Relaxed structures from a DFT study of these cases:
- S in place of one W atom in the top plane of the W(100) surface
- S in place of one W atom 3.1 Å below the W(100) surface
- S in place of one W atom 4.6 Å below the W(100) surface

They can include metastable forms, forms that only their symmetry keeps from distorting, and reference structures, such as a clean host or a free molecule. Many lattices were held, and may come from another functional. Learned potentials proposed many of the starting structures, and made any amorphous part.

A slab (1 S and 55 W atoms), relaxed in rev-vdW-DF2 with the first 16 atoms held:
56
Lattice="8.9724 0 0 0 8.9724 0 0 0 23" pbc="T T F"
W 2.243 0 5.5
W 6.729 0 5.5
W 0 2.243 5.5
W 4.486 2.243 5.5
W 2.243 4.486 5.5
W 6.729 4.486 5.5
W 0 6.729 5.5
W 4.486 6.729 5.5
W 0 0 7.086
W 4.486 0 7.086
W 2.243 2.243 7.086
W 6.729 2.243 7.086
W 0 4.486 7.086
W 4.486 4.486 7.086
W 2.243 6.729 7.086
W 6.729 6.729 7.086
W 2.243 0.003 8.652
W 6.729 0 8.665
W 4.49 2.239 8.666
W 8.969 2.246 8.657
W 2.245 4.488 8.655
W 6.726 4.487 8.662
W 4.485 6.732 8.665
W 8.971 6.73 8.658
W 8.97 0.003 10.25
W 2.247 2.246 10.242
W 4.487 4.483 10.239
W 8.967 4.485 10.236
W 2.244 6.734 10.242
W 6.723 6.732 10.246
W 4.491 0.003 10.266
W 6.726 2.24 10.267
W 2.262 0.024 11.781
W 6.722 0.026 11.846
W 0.006 2.24 11.791
W 4.476 2.239 11.844
W 2.239 4.493 11.804
W 6.72 4.46 11.814
W 4.473 6.726 11.813
W 8.971 6.729 11.805
W 0.04 0.01 13.416
W 2.234 2.243 13.42
W 4.467 4.462 13.385
W 8.965 4.455 13.377
W 6.712 6.746 13.371
W 2.245 6.785 13.413
W 4.479 0.01 13.512
W 6.722 2.243 13.514
W 2.203 0.016 14.818
W 0.041 2.277 14.823
W 2.173 4.711 14.854
W 6.775 4.747 14.89
W 4.476 6.469 14.875
W 8.916 6.518 14.917
W 7.017 8.725 14.962
S 5.326 1.394 15.38

A slab (1 S and 55 W atoms), relaxed in rev-vdW-DF2 with the first 16 atoms held:
56
Lattice="8.9724 0 0 0 8.9724 0 0 0 23" pbc="T T F"
W 2.243 0 5.5
W 6.729 0 5.5
W 0 2.243 5.5
W 4.486 2.243 5.5
W 2.243 4.486 5.5
W 6.729 4.486 5.5
W 0 6.729 5.5
W 4.486 6.729 5.5
W 0 0 7.086
W 4.486 0 7.086
W 2.243 2.243 7.086
W 6.729 2.243 7.086
W 0 4.486 7.086
W 4.486 4.486 7.086
W 2.243 6.729 7.086
W 6.729 6.729 7.086
W 2.245 0.002 8.657
W 6.728 0.002 8.658
W 0 2.243 8.654
W 4.486 2.243 8.678
W 2.245 4.485 8.657
W 6.728 4.485 8.658
W 0 6.729 8.654
W 4.486 6.729 8.654
W 0 0.008 10.239
W 0 4.478 10.239
W 2.251 6.729 10.24
W 6.721 6.729 10.239
W 4.486 0.008 10.263
W 2.251 2.243 10.263
W 6.721 2.243 10.263
W 4.486 4.478 10.263
W 2.259 0.016 11.813
W 6.714 0.016 11.816
W 0.001 2.243 11.782
W 2.259 4.471 11.814
W 6.714 4.47 11.817
W 4.486 6.73 11.782
W 8.971 6.729 11.797
W 4.484 2.243 11.857
W 0.002 0.015 13.375
W 0.002 4.47 13.375
W 2.257 6.73 13.377
W 6.711 6.73 13.374
W 2.208 2.242 13.491
W 6.762 2.242 13.487
W 4.483 4.519 13.489
W 4.483 8.938 13.49
S 4.49 2.244 14.588
W 8.96 2.244 14.841
W 4.49 6.726 14.84
W 1.994 4.744 14.931
W 6.998 4.747 14.943
W 1.996 8.72 14.927
W 6.996 8.716 14.94
W 8.954 6.725 14.958

A slab (1 S and 55 W atoms), relaxed in rev-vdW-DF2 with the first 16 atoms held:
56
Lattice="8.9724 0 0 0 8.9724 0 0 0 23" pbc="T T F"
W 2.243 0 5.5
W 6.729 0 5.5
W 0 2.243 5.5
W 4.486 2.243 5.5
W 2.243 4.486 5.5
W 6.729 4.486 5.5
W 0 6.729 5.5
W 4.486 6.729 5.5
W 0 0 7.086
W 4.486 0 7.086
W 2.243 2.243 7.086
W 6.729 2.243 7.086
W 0 4.486 7.086
W 4.486 4.486 7.086
W 2.243 6.729 7.086
W 6.729 6.729 7.086
W 0 2.244 8.666
W 4.486 2.244 8.668
W 2.244 4.486 8.656
W 6.728 4.486 8.656
W 0 6.731 8.652
W 4.486 6.726 8.669
W 2.244 8.971 8.655
W 6.728 8.971 8.655
W 4.486 0.002 10.238
W 2.247 2.242 10.246
W 6.725 2.242 10.246
W 0 4.483 10.245
W 0 0.007 10.254
W 4.486 4.482 10.257
W 2.246 6.728 10.251
W 6.726 6.728 10.251
W 2.246 0.004 11.805
W 6.726 0.004 11.805
W 0 2.249 11.835
W 4.486 2.239 11.841
W 2.245 4.472 11.808
W 6.727 4.472 11.808
W 0 6.749 11.784
W 4.486 6.731 11.844
W 4.486 0.027 13.412
W 2.242 2.229 13.442
W 6.73 2.229 13.442
W 4.486 4.443 13.414
W 0 4.526 13.395
W 2.241 6.728 13.433
W 6.731 6.728 13.433
W 0 0.015 13.461
W -0.001 6.743 14.794
W 2.274 8.908 14.827
W 6.698 8.908 14.827
W 0 2.456 14.863
W 2.27 4.42 14.867
W 6.702 4.419 14.867
W 4.486 6.809 14.901
S 4.486 4.599 15.992

A slab (1 S and 55 W atoms), relaxed in rev-vdW-DF2 with the first 16 atoms held:
56
Lattice="8.9724 0 0 0 8.9724 0 0 0 23" pbc="T T F"
W 2.243 0 5.5
W 6.729 0 5.5
W 0 2.243 5.5
W 4.486 2.243 5.5
W 2.243 4.486 5.5
W 6.729 4.486 5.5
W 0 6.729 5.5
W 4.486 6.729 5.5
W 0 0 7.086
W 4.486 0 7.086
W 2.243 2.243 7.086
W 6.729 2.243 7.086
W 0 4.486 7.086
W 4.486 4.486 7.086
W 2.243 6.729 7.086
W 6.729 6.729 7.086
W 6.729 0.007 8.664
W -0.001 2.241 8.654
W 4.487 2.241 8.654
W 2.243 4.485 8.656
W 6.729 4.487 8.661
W 0.002 6.728 8.663
W 4.484 6.728 8.663
W 2.243 8.969 8.655
W 0.003 0.002 10.244
W 4.483 0.002 10.244
W 0.006 4.478 10.241
W 4.48 4.478 10.241
W 6.729 6.737 10.246
W 2.243 2.237 10.264
W 6.729 2.244 10.256
W 2.243 6.725 10.25
W 2.243 0.006 11.82
W 6.729 0.02 11.821
W 0.018 2.227 11.821
W 4.468 2.227 11.821
W 2.243 4.467 11.833
W 6.729 4.525 11.795
W 4.493 6.716 11.81
W 8.966 6.716 11.81
W 6.729 2.321 13.387
W 4.495 4.448 13.388
W 8.964 4.448 13.388
W 2.243 6.738 13.383
W 6.729 6.791 13.442
W 4.489 8.955 13.4
W 8.969 8.955 13.4
W 2.242 0.109 14.756
W 0.051 2.115 14.803
W 4.435 2.115 14.803
W 2.243 4.527 14.844
W 6.729 4.735 14.846
W 6.729 0.378 14.899
W 0.144 6.498 14.874
W 4.344 6.498 14.874
S 2.243 2.289 15.958

A slab (1 S and 55 W atoms), relaxed in rev-vdW-DF2 with the first 16 atoms held:
56
Lattice="8.9724 0 0 0 8.9724 0 0 0 23" pbc="T T F"
W 2.243 0 5.5
W 6.729 0 5.5
W 0 2.243 5.5
W 4.486 2.243 5.5
W 2.243 4.486 5.5
W 6.729 4.486 5.5
W 0 6.729 5.5
W 4.486 6.729 5.5
W 0 0 7.086
W 4.486 0 7.086
W 2.243 2.243 7.086
W 6.729 2.243 7.086
W 0 4.486 7.086
W 4.486 4.486 7.086
W 2.243 6.729 7.086
W 6.729 6.729 7.086
W 2.243 0 8.657
W 6.729 0.004 8.657
W 0 2.243 8.657
W 4.486 2.243 8.658
W 2.243 4.486 8.657
W 6.729 4.482 8.657
W 0.005 6.729 8.658
W 4.482 6.729 8.658
W 0.008 0.008 10.24
W 4.478 0.008 10.24
W 0.008 4.479 10.24
W 4.478 4.478 10.24
W 6.73 6.729 10.237
W 2.243 2.243 10.258
W 6.729 2.243 10.261
W 2.243 6.729 10.261
W 2.242 0.017 11.84
W 0.016 2.243 11.841
W 4.469 2.243 11.84
W 2.242 4.47 11.84
W 6.729 4.499 11.787
W 4.501 6.729 11.787
W 8.961 6.729 11.788
W 6.729 8.959 11.787
W 6.728 2.243 13.444
W 4.513 4.513 13.388
W 8.943 4.515 13.388
W 2.249 6.729 13.444
W 4.512 8.945 13.388
W 8.943 8.944 13.388
W 6.731 6.729 13.464
W 2.236 0.284 14.724
W 0.284 2.243 14.721
W 4.198 2.243 14.722
W 2.236 4.202 14.723
W 6.722 0.073 14.816
W 6.722 4.413 14.816
W 0.092 6.729 14.817
W 4.427 6.729 14.815
S 2.243 2.243 16.232

A slab (1 S and 55 W atoms), relaxed in rev-vdW-DF2 with the first 16 atoms held:
56
Lattice="8.9724 0 0 0 8.9724 0 0 0 23" pbc="T T F"
W 2.243 0 5.5
W 6.729 0 5.5
W 0 2.243 5.5
W 4.486 2.243 5.5
W 2.243 4.486 5.5
W 6.729 4.486 5.5
W 0 6.729 5.5
W 4.486 6.729 5.5
W 0 0 7.086
W 4.486 0 7.086
W 2.243 2.243 7.086
W 6.729 2.243 7.086
W 0 4.486 7.086
W 4.486 4.486 7.086
W 2.243 6.729 7.086
W 6.729 6.729 7.086
W 2.245 -0.001 8.654
W 6.73 0.002 8.663
W 0.001 2.243 8.656
W 4.489 2.243 8.654
W 2.245 4.487 8.654
W 6.73 4.484 8.663
W 4.479 6.729 8.664
W 8.971 6.729 8.661
W 0.007 0.006 10.241
W 4.484 0.003 10.244
W 0.008 4.48 10.241
W 4.484 4.483 10.244
W 6.721 6.729 10.246
W 2.249 2.243 10.265
W 6.733 2.243 10.25
W 2.242 6.729 10.256
W 2.258 0.017 11.82
W 0.019 2.243 11.834
W 4.479 2.243 11.819
W 2.259 4.468 11.821
W 6.742 4.494 11.809
W 4.466 6.729 11.821
W 8.934 6.729 11.796
W 6.742 8.967 11.811
W 6.721 2.246 13.382
W 0.039 4.495 13.388
W 4.503 4.487 13.4
W 2.165 6.729 13.386
W 6.667 6.729 13.441
W 0.038 8.964 13.388
W 4.501 8.97 13.4
W 2.369 0.041 14.808
W 4.385 2.239 14.759
W 8.928 2.241 14.843
W 2.372 4.439 14.805
W 8.721 6.73 14.846
W 6.959 0.15 14.874
W 6.962 4.352 14.873
W 4.108 6.726 14.9
S 2.198 2.24 15.943

A slab (1 S and 55 W atoms), relaxed in rev-vdW-DF2 with the first 16 atoms held:
56
Lattice="8.9724 0 0 0 8.9724 0 0 0 23" pbc="T T F"
W 2.243 0 5.5
W 6.729 0 5.5
W 0 2.243 5.5
W 4.486 2.243 5.5
W 2.243 4.486 5.5
W 6.729 4.486 5.5
W 0 6.729 5.5
W 4.486 6.729 5.5
W 0 0 7.086
W 4.486 0 7.086
W 2.243 2.243 7.086
W 6.729 2.243 7.086
W 0 4.486 7.086
W 4.486 4.486 7.086
W 2.243 6.729 7.086
W 6.729 6.729 7.086
W 2.245 4.487 8.613
W 2.249 0 8.668
W 6.73 0 8.662
W 4.484 2.245 8.668
W 8.971 2.24 8.661
W 6.723 4.486 8.67
W 4.485 6.728 8.668
W 8.971 6.733 8.661
W 0.001 0 10.239
W 4.494 0 10.247
W 6.728 2.244 10.247
W 8.964 4.486 10.245
W 6.728 6.729 10.247
W 2.243 2.242 10.255
W 4.479 4.487 10.269
W 2.243 6.731 10.255
S 2.211 4.486 11.296
W 2.265 0.001 11.817
W 6.746 0.001 11.824
W 8.937 2.204 11.836
W 6.762 4.487 11.825
W 8.938 6.77 11.836
W 4.507 2.225 11.852
W 4.507 6.749 11.852
W 0.048 0.001 13.433
W 6.716 2.237 13.446
W 2.223 2.251 13.409
W 0.084 4.487 13.382
W 4.566 4.487 13.428
W 2.224 6.723 13.41
W 6.717 6.737 13.445
W 4.539 0.001 13.45
W 2.44 0.002 14.855
W 6.989 0 14.912
W 8.787 2.241 14.881
W 4.265 2.266 14.865
W 2.503 4.488 14.882
W 7.054 4.487 14.878
W 4.269 6.709 14.866
W 8.787 6.734 14.881

A slab (1 S and 55 W atoms), relaxed in rev-vdW-DF2 with the first 16 atoms held:
56
Lattice="8.9724 0 0 0 8.9724 0 0 0 23" pbc="T T F"
W 2.243 0 5.5
W 6.729 0 5.5
W 0 2.243 5.5
W 4.486 2.243 5.5
W 2.243 4.486 5.5
W 6.729 4.486 5.5
W 0 6.729 5.5
W 4.486 6.729 5.5
W 0 0 7.086
W 4.486 0 7.086
W 2.243 2.243 7.086
W 6.729 2.243 7.086
W 0 4.486 7.086
W 4.486 4.486 7.086
W 2.243 6.729 7.086
W 6.729 6.729 7.086
W 2.246 0 8.664
W 6.732 0.006 8.654
W 4.49 2.243 8.654
W 8.966 2.243 8.654
W 2.246 4.486 8.664
W 6.732 4.481 8.654
W 4.486 6.729 8.665
W 8.966 6.729 8.659
W 4.515 0.026 10.223
W 8.949 0.021 10.22
W 2.243 2.243 10.239
W 6.728 2.243 10.25
W 4.515 4.46 10.223
W 8.949 4.465 10.22
W 6.725 6.729 10.239
S 2.254 6.729 10.731
W 6.744 -0.001 11.818
W 4.468 2.243 11.823
W 8.957 2.243 11.816
W 2.259 4.495 11.799
W 6.744 4.487 11.818
W 4.453 6.729 11.802
W 8.96 6.729 11.796
W 2.259 8.964 11.799
W 2.198 2.243 13.402
W 6.691 2.243 13.421
W 0.047 4.49 13.414
W 4.525 4.493 13.42
W 6.695 6.729 13.402
W 0.047 8.969 13.414
W 4.525 8.965 13.42
W 2.199 6.729 13.495
W 2.506 0.02 14.911
W 4.223 2.243 14.891
W 8.739 2.243 14.877
W 2.506 4.467 14.911
W 6.982 4.496 14.879
W 4.244 6.729 14.913
W 8.715 6.729 14.9
W 6.982 8.962 14.878

A slab (1 S and 55 W atoms), relaxed in rev-vdW-DF2 with the first 16 atoms held:
56
Lattice="8.9724 0 0 0 8.9724 0 0 0 23" pbc="T T F"
W 2.243 0 5.5
W 6.729 0 5.5
W 0 2.243 5.5
W 4.486 2.243 5.5
W 2.243 4.486 5.5
W 6.729 4.486 5.5
W 0 6.729 5.5
W 4.486 6.729 5.5
W 0 0 7.086
W 4.486 0 7.086
W 2.243 2.243 7.086
W 6.729 2.243 7.086
W 0 4.486 7.086
W 4.486 4.486 7.086
W 2.243 6.729 7.086
W 6.729 6.729 7.086
W 4.482 2.236 8.661
W 8.962 2.241 8.655
W 2.25 4.492 8.675
W 6.73 4.479 8.653
W 0.001 6.733 8.674
W 4.485 6.719 8.658
W 2.235 8.97 8.66
W 6.723 8.97 8.66
W 8.96 0.042 10.245
W 2.243 2.24 10.249
W 4.532 4.473 10.246
W 6.723 6.731 10.248
W 4.472 8.955 10.244
W 6.716 2.233 10.253
W 8.927 4.439 10.25
S 1.858 6.356 10.295
W 4.46 2.227 11.825
W 8.941 2.236 11.826
W 2.264 4.484 11.823
W 6.739 4.474 11.83
W 4.45 6.715 11.818
W 8.945 6.728 11.826
W 2.244 8.96 11.813
W 6.728 8.967 11.822
W 2.19 2.217 13.408
W 6.681 2.239 13.43
W 0.05 4.484 13.426
W 4.519 4.487 13.419
W 6.666 6.724 13.405
W 0.042 8.961 13.412
W 4.514 8.957 13.424
W 2.213 6.737 13.452
W 4.213 2.226 14.895
W 8.725 2.239 14.887
W 2.498 4.473 14.903
W 6.985 4.5 14.888
W 4.212 6.71 14.931
W 8.702 6.733 14.898
W 2.498 8.961 14.922
W 6.982 8.957 14.887
